Relaxed surfaces of TeTlAlO6 (P321)

Miller indices refer to the conventional cell with roughly a = 8.6 Å, c = 4.8 Å. A slab's termination, or an adsorbate's site, needn't be the most stable one. Unless it was free, the lattice is the bulk crystal's, which may come from another functional.

A (11-20) slab (9 Al, 54 O, 9 Te and 9 Tl atoms), relaxed in r2SCAN with the first 27 atoms held:
81
Lattice="4.769 0 0 0 14.9969 0 0 0 26.3898" pbc="T T F"
Tl 0 4.736 11.529
Tl 0 10.261 11.529
O 3.436 3.014 11.592
O 1.333 11.982 11.592
O 1.394 1.747 11.667
O 3.376 13.249 11.667
O 1.127 6.748 11.751
O 3.642 8.249 11.751
Tl 0 0 11.985
Te 2.407 2.499 13.124
Te 0 7.498 13.124
Te 2.362 12.497 13.124
O 1.394 4.138 13.202
O 3.642 5.934 13.161
O 1.127 9.063 13.161
O 3.376 10.859 13.202
O 3.436 0.915 13.445
O 1.333 14.082 13.445
O 3.436 3.569 14.337
O 1.333 11.428 14.337
Al 2.385 5.253 14.421
Al 2.385 9.744 14.421
O 1.394 1.613 14.504
O 1.127 6.684 14.461
O 3.642 8.312 14.461
O 3.376 13.384 14.504
Al 2.385 0 14.861
O 1.445 4.509 7.198
O 3.324 10.488 7.198
O 4.004 1.087 7.327
O 0.765 13.91 7.327
O 3.581 5.812 7.414
O 1.188 9.185 7.414
Tl 0.308 2.851 7.496
Tl 4.461 12.146 7.496
Tl 0 7.498 7.742
Te 0 0 8.738
O 1.378 1.39 8.838
Te 2.45 5.042 8.77
Te 2.319 9.955 8.77
O 3.391 13.606 8.838
O 3.425 3.401 8.894
O 1.344 11.596 8.894
O 1.387 6.575 9.13
O 3.382 8.422 9.13
O 1.342 3.923 9.939
O 3.427 11.074 9.939
O 3.762 0.901 10.116
Al 2.448 2.248 10.104
Al 2.321 12.749 10.104
O 1.007 14.096 10.116
O 3.391 5.893 10.229
O 1.378 9.103 10.229
Al 2.385 7.498 10.566
Tl 0.062 2.755 15.771
Tl 4.707 12.242 15.771
O 1.413 4.432 15.97
O 3.341 5.801 16.033
O 1.428 9.196 16.033
O 3.356 10.565 15.97
O 3.646 0.764 16.108
O 1.123 14.233 16.108
Tl 0 7.498 16.284
O 1.155 1.517 17.438
O 3.61 3.399 17.414
O 1.16 11.597 17.414
O 3.614 13.48 17.438
Te 0 0 17.546
Te 2.427 4.938 17.551
Te 2.342 10.058 17.551
O 1.213 6.459 17.772
O 3.556 8.538 17.772
Al 2.556 2.194 18.279
Al 2.213 12.803 18.279
Al 2.385 7.498 18.648
O 3.664 0.919 18.799
O 1.673 3.718 18.786
O 3.096 11.279 18.786
O 1.105 14.078 18.799
O 3.341 6.013 18.852
O 1.429 8.984 18.852

A (03-32) slab (18 Al, 108 O, 18 Te and 18 Tl atoms), relaxed in r2SCAN:
162
Lattice="8.6585 0 0 0 20.7268 0 0 0 25.7811" pbc="T T F"
O 7.086 3.174 7.465
O 5.768 18.899 7.788
O 5.607 12.304 8.114
O 6.095 0.657 8.295
O 8.577 5.38 8.29
O 5.878 5.79 8.293
O 8.521 8 8.436
O 3.225 8.274 8.382
O 3.64 1.145 8.497
O 3.145 5.46 8.457
O 8.304 12.49 8.468
O 7.71 15.171 8.456
Tl 6.163 16.846 8.486
O 3.045 19.143 8.488
O 8.607 19.413 8.468
Te 4.566 20.171 8.537
Tl 5.359 2.976 8.621
Al 7.737 0.203 8.72
O 0.193 1.623 8.652
Te 8.472 3.599 8.75
Te 4.373 6.871 8.734
Tl 5.792 10.355 8.687
O 5.86 8.159 8.761
Al 6.736 13.574 8.751
Al 7.385 6.767 8.869
O 5.26 14.905 8.864
O 2.644 15.135 9.108
O 1.502 3.595 9.656
Tl 1.392 8.634 9.691
O 1.576 10.835 9.802
Tl 0.708 15.255 9.882
O 4.237 17.197 9.962
Tl 1.945 1.321 10.124
O 4.067 3.51 10.13
O 7.292 3.515 10.148
O 1.448 17.565 10.114
Al 2.677 5.049 10.226
O 7.465 10.331 10.172
Te 8.61 11.87 10.202
O 7.285 17.576 10.223
O 4.138 10.603 10.251
Te 0.084 18.846 10.291
Te 4.041 15.328 10.366
Al 3.057 18.527 10.409
O 4.521 19.907 10.392
O 7.593 20.445 10.448
O 4.121 6.389 10.531
Al 2.902 12.024 10.522
O 7.177 13.179 10.517
O 1.409 6.348 10.647
O 1.367 13.091 10.642
O 4.107 13.388 10.624
O 7.309 6.428 10.681
O 1.656 19.952 10.67
O 5.669 15.545 11.47
O 5.904 1.982 11.58
O 0.002 8.513 11.676
O 5.771 8.789 11.73
O 8.38 15.688 11.83
O 3.148 1.627 11.91
O 0 1.914 11.928
O 2.906 8.718 11.939
O 2.95 15.585 11.856
Te 4.412 3.088 12.042
Al 7.412 3.349 11.993
O 3.006 4.411 12.02
Te 0.065 6.651 11.995
Al 6.889 16.901 12.014
Tl 6.021 20.541 11.967
Al 7.348 9.858 12.115
Te 4.307 9.997 12.094
O 8.572 11.292 12.069
O 8.349 18.506 12.132
Tl 5.553 6.63 12.185
Tl 5.74 13.303 12.198
O 5.825 4.342 12.261
O 0.021 4.711 12.277
O 3.096 11.501 12.255
O 3.083 18.427 12.348
O 5.829 11.115 12.36
O 5.754 18.339 12.447
O 1.424 6.838 13.334
O 7.412 6.75 13.434
O 1.5 14.062 13.421
O 1.495 0.108 13.52
O 7.425 13.676 13.526
O 4.35 20.466 13.504
O 4.02 6.671 13.65
Tl 1.411 11.874 13.583
Tl 1.224 18.547 13.596
Te 0.082 1.362 13.739
O 4.243 13.885 13.713
Te 8.637 15.18 13.687
Al 3.019 15.319 13.666
O 7.336 0.039 13.761
Al 3.083 1.102 13.788
Tl 1.692 4.636 13.814
Al 2.56 8.276 13.767
O 7.235 16.459 13.842
Te 4.394 18.526 13.786
O 4.329 2.536 13.853
O 7.477 2.823 13.871
O 7.279 9.592 13.925
O 4.05 9.489 13.951
O 1.442 16.388 14.051
O 4.332 16.664 14.105
O 1.574 2.468 14.201
O 1.34 9.632 14.311
O 5.985 5.225 15.111
O 5.696 12.086 15.139
O 2.98 18.749 15.1
O 5.738 18.829 15.134
O 8.437 11.789 15.157
O 3.264 4.732 15.333
O 2.847 11.998 15.264
Al 7.232 13.153 15.259
O 8.45 18.788 15.25
O 0.192 5.27 15.39
Al 7.387 6.65 15.372
Te 8.37 9.849 15.415
Te 4.413 6.331 15.49
O 8.467 14.574 15.531
O 2.962 0.935 15.633
O 2.956 7.601 15.559
Te 4.281 13.307 15.579
O 3.135 14.846 15.609
Al 7.006 20.128 15.555
O 8.396 0.94 15.651
Tl 6.274 3.129 15.657
O 5.778 7.612 15.668
O 8.566 7.98 15.819
Tl 5.038 9.922 15.899
O 5.906 14.342 15.979
O 5.831 0.855 16.125
Tl 5.721 16.543 16.09
O 6.973 10.042 16.673
O 0.931 10.272 16.917
Al 3.056 18.41 16.912
Te 4.143 0.852 17.031
Al 2.407 11.603 17.031
O 1.531 17.018 17.02
Te 0.044 18.306 17.047
O 4.523 2.827 17.129
Al 3.408 4.247 17.061
Tl 1.463 14.822 17.094
Tl 1.029 1.474 17.16
Te 0.237 5.006 17.244
O 7.969 3.305 17.284
O 4.278 5.764 17.313
O 7.374 6.034 17.294
Tl 1.834 8.331 17.295
O 3.381 10.006 17.325
O 3.974 12.687 17.313
O 4.192 17.177 17.345
O 7.475 19.717 17.325
O 7.554 16.903 17.399
O 1.766 3.793 17.487
O 1.549 19.387 17.489
O 4.248 19.797 17.491
O 1.277 12.873 17.668
O 1.439 6.278 17.993
O 2.757 1.276 18.316

A (10-11) slab (9 Al, 54 O, 9 Te and 9 Tl atoms), relaxed in r2SCAN with the first 33 atoms held:
81
Lattice="8.6585 0 0 4.3292 8.8865 0 0 0 26.4002" pbc="T T F"
O 8.695 4.403 11.032
O 5.709 8.291 11.224
O 11.53 8.405 11.152
O 5.709 4.505 11.283
Al 6.066 6.398 11.254
O 2.871 4.392 11.355
O 8.695 8.394 11.475
Tl 2.734 1.123 11.783
O 9.871 2.519 12.475
Al 9.955 4.504 12.459
O 4.407 2.375 12.638
Te 4.329 4.301 12.614
O 4.65 6.191 12.631
O 7.285 6.44 12.718
O 7.126 2.051 12.773
O 9.995 6.386 12.752
Te 8.658 7.678 13.266
Tl 11.848 7.678 13.266
O 2.956 0.03 13.814
O 5.666 0.083 13.78
O 2.797 4.419 13.758
O 0.32 0.279 13.9
Te 8.658 2.168 13.917
O 8.736 4.095 13.893
Al 5.626 1.966 14.073
O 5.542 3.951 14.056
Tl 7.063 5.347 14.748
O 8.695 6.962 15.056
O 1.38 1.964 15.248
O 7.201 2.077 15.176
Al 1.736 0.071 15.278
O 5.709 7.065 15.307
O 11.53 6.951 15.379
O 5.667 5.554 7.002
O 5.635 2.255 7.153
O 2.781 1.909 7.362
O 8.543 5.922 7.55
Al 5.907 3.983 7.65
Tl 6.783 7.205 7.748
O 1.243 0.001 8.398
Te 4.331 1.711 8.416
O 8.699 8.69 8.496
Al 1.522 1.985 8.69
O 9.982 3.865 8.689
O 11.492 8.334 8.706
O 4.517 3.686 8.769
O 7.305 3.836 8.769
Tl 3.136 5.205 9.235
Te 8.633 5.168 9.259
O 2.923 1.863 9.808
O 10.03 6.414 9.77
O 4.69 6.596 9.833
Te 4.302 8.492 9.832
O 5.574 1.383 9.896
O 8.799 1.553 9.861
O 7.276 6.357 9.891
Al 9.998 8.337 9.9
Tl 7.046 2.74 10.709
O 4.494 2.024 15.513
Tl 2.804 3.648 15.733
O 2.968 0.075 16.628
O 9.913 5.026 16.609
Al 10.018 7.032 16.562
O 7.18 4.474 16.705
O 4.503 4.939 16.716
Te 4.283 6.868 16.686
O 4.693 8.777 16.794
O 5.681 0.042 16.966
Te 4.27 1.335 17.284
Tl 7.532 1.412 17.252
O 3.065 2.708 17.657
O 11.484 6.947 17.829
Al 5.798 4.429 17.896
Te 8.598 4.666 17.931
O 5.699 2.559 17.989
O 8.769 6.578 18.026
O 9.002 2.865 18.16
O 5.554 6.481 18.198
Tl 6.994 7.889 18.604
O 3.932 0.543 19.057
O 7.15 4.667 19.165

A (01-11) slab (9 Al, 54 O, 9 Te and 9 Tl atoms), relaxed in r2SCAN with the first 32 atoms held:
81
Lattice="8.6585 0 0 -4.3292 8.8865 0 0 0 26.339" pbc="T T F"
O 4.009 2.616 11.091
Tl 1.595 4.89 11.224
O 7.321 2.641 11.319
O 1.373 2.588 11.353
O 1.533 7.058 11.425
O -1.212 6.59 11.723
O 4.252 6.799 11.662
Al 3.033 8.271 11.9
Te 0 8.045 12.017
O 2.949 0.45 12.396
O 5.787 0.337 12.469
O -0.036 0.634 12.596
Te 0 2.559 12.707
Tl 5.468 2.559 12.707
O -0.036 4.485 12.818
O 5.787 4.782 12.945
O 2.949 4.668 13.017
Te 4.329 5.96 13.396
Al -1.296 5.734 13.514
O 3.117 7.415 13.69
O -0.078 7.206 13.751
O -2.797 6.947 13.988
O 1.373 2.531 14.061
O 7.321 2.477 14.094
Tl 1.595 0.228 14.189
O 4.009 2.503 14.323
Al 2.593 3.839 14.719
O 4.009 5.175 15.115
Tl 1.595 7.45 15.248
O -1.337 5.201 15.343
O 5.862 0.731 15.45
O 1.373 5.147 15.377
O 1.404 4.45 6.935
O 1.079 0.401 7.159
Tl 1.363 2.429 7.265
O 7.064 0.034 7.486
O -1.225 4.037 7.607
O 4.118 4.265 7.643
Te 0.004 5.361 7.991
Al 3.238 5.727 8.208
O 1.603 6.466 8.241
O -0.997 6.89 8.168
O 4.44 7.034 8.444
Te 8.568 0.089 8.682
Tl 1.11 8.748 8.781
O -0.14 1.986 8.902
O 5.756 2.197 8.915
O 2.907 2.129 8.965
Te 4.335 3.375 9.329
Al -1.371 3.194 9.508
O 0.003 4.589 9.705
O 3.189 4.883 9.797
O 5.873 4.432 9.892
O -2.928 8.883 9.92
Tl -2.699 6.619 10.149
O 3.016 8.734 10.124
O -0.348 8.81 10.252
Al 2.576 1.328 10.714
O 3.165 0.273 15.614
O 0.025 0.501 15.794
Al 7.399 1.898 16.05
Te 4.384 1.742 16.072
O 2.944 2.998 16.352
O 5.825 2.904 16.477
O 0.014 3.183 16.659
Te -0.067 5.111 16.729
O 3.077 7.154 16.831
O 0.013 7.077 16.903
Tl 5.415 5.074 16.966
O -2.844 7.463 17.167
Al -1.283 8.384 17.255
Te 4.248 8.568 17.606
O 4.124 0.905 17.753
O 7.384 1.083 17.785
Tl 1.751 2.832 18.139
O -1.373 5.081 18.051
O 1.354 5.067 18.165
O 1.539 0.703 18.277
Al 2.915 6.099 18.301
O 3.911 4.697 18.407
O 3.753 7.508 19.122
